Relaxed structures: Pm-3m NiAl(110) on Cmc21 Sr2Nb2O7(010)

2 cells of NiAl(110) on 1 of Sr2Nb2O7(010), with [1-10] along [100]; the film is strained by +0.0% and −2.0% in the plane and +0.3% along its normal. The learned potential PET-MAD placed the film on the substrate, for up to three pairs of terminations. DFT then relaxed up to 6 Å on each side of the interface, with the rest of the substrate held and the rest of the film rigid, and the same atoms of each slab alone.

The interface (12 Al, 8 Nb, 12 Ni, 28 O and 8 Sr atoms), relaxed in r2SCAN+rVV10:
68
Lattice="3.9609 0 0 0 5.7132 0 0 0 50.4" pbc="T T F"
O 0.002 1.044 6.762
O 0.003 3.892 7.14
Sr 1.982 2.408 7.451
Nb 0.004 5.456 8.034
O 1.982 5.666 8.416
O 0.002 1.749 9.443
O 0.002 4.607 9.988
Nb 0.012 2.877 10.898
Sr 1.985 0.021 11.05
O 1.982 2.993 11.133
O 0 1.424 12.239
O 0 4.28 12.655
O 1.98 0.142 13.75
Sr 1.98 2.875 13.825
Nb 0 0.006 14.001
O 0 1.74 14.919
O 0 4.558 15.422
O 1.98 2.883 16.475
Nb 0 2.689 16.777
O 0 1.18 17.788
Sr 1.98 5.352 17.945
O 0 3.9 18.19
O 1.98 1.043 20.031
Sr 0 2.495 20.276
O 1.98 4.036 20.433
Nb 1.98 5.546 21.444
O 0 0.026 21.746
O 1.98 1.701 22.799
O 1.98 4.597 23.302
Nb 1.98 2.863 24.22
Sr 0 0.018 24.396
O 0 2.998 24.471
O 1.98 1.424 25.566
O 1.98 4.28 25.981
O 3.961 0.121 27.15
Sr 3.96 2.955 27.133
Nb 1.98 0.096 27.218
O 1.98 1.772 28.296
O 1.98 4.614 28.77
O 3.96 2.905 29.789
Nb 1.979 2.938 30.008
Sr 3.959 5.691 30.536
O 1.979 1.439 31.215
O 1.979 4.228 31.404
Al 1.978 1.403 33.114
Al 1.978 4.31 33.254
Ni 3.958 0.045 33.699
Ni 3.958 2.814 33.68
Ni 1.977 0.008 35.515
Ni 1.977 2.851 35.454
Al 3.957 4.281 35.523
Al 3.957 1.437 35.563
Al 1.977 1.438 37.533
Ni 3.957 2.866 37.533
Al 1.977 4.281 37.52
Ni 3.957 5.709 37.524
Ni 1.977 0.003 39.579
Al 3.957 1.431 39.572
Ni 1.977 2.859 39.579
Al 3.957 4.288 39.572
Ni 3.957 0.003 41.553
Al 1.976 1.432 41.606
Ni 3.957 2.859 41.553
Al 1.976 4.288 41.606
Ni 1.975 0.003 43.531
Ni 1.975 2.86 43.531
Al 3.956 1.432 43.69
Al 3.956 4.289 43.69

The strained slab of Pm-3m NiAl(110) alone (12 Al and 12 Ni atoms), relaxed in r2SCAN+rVV10:
24
Lattice="3.9609 0 0 0 5.7132 0 0 0 24" pbc="T T F"
Al 1.971 1.441 6.799
Al 1.971 4.297 6.799
Ni 3.952 0.012 7.029
Ni 3.952 2.869 7.029
Al 3.952 1.441 8.932
Al 3.952 4.297 8.932
Ni 1.972 0.012 8.951
Ni 1.972 2.869 8.951
Ni 3.952 0.012 10.949
Ni 3.952 2.869 10.949
Al 1.972 1.44 10.971
Al 1.972 4.297 10.971
Ni 1.972 0.012 13.012
Al 3.952 1.441 13.005
Ni 1.972 2.869 13.012
Al 3.952 4.297 13.005
Ni 3.952 0.012 14.986
Al 1.972 1.441 15.039
Ni 3.952 2.868 14.986
Al 1.972 4.298 15.039
Ni 1.971 0.013 16.964
Ni 1.971 2.869 16.964
Al 3.952 1.442 17.122
Al 3.952 4.298 17.122
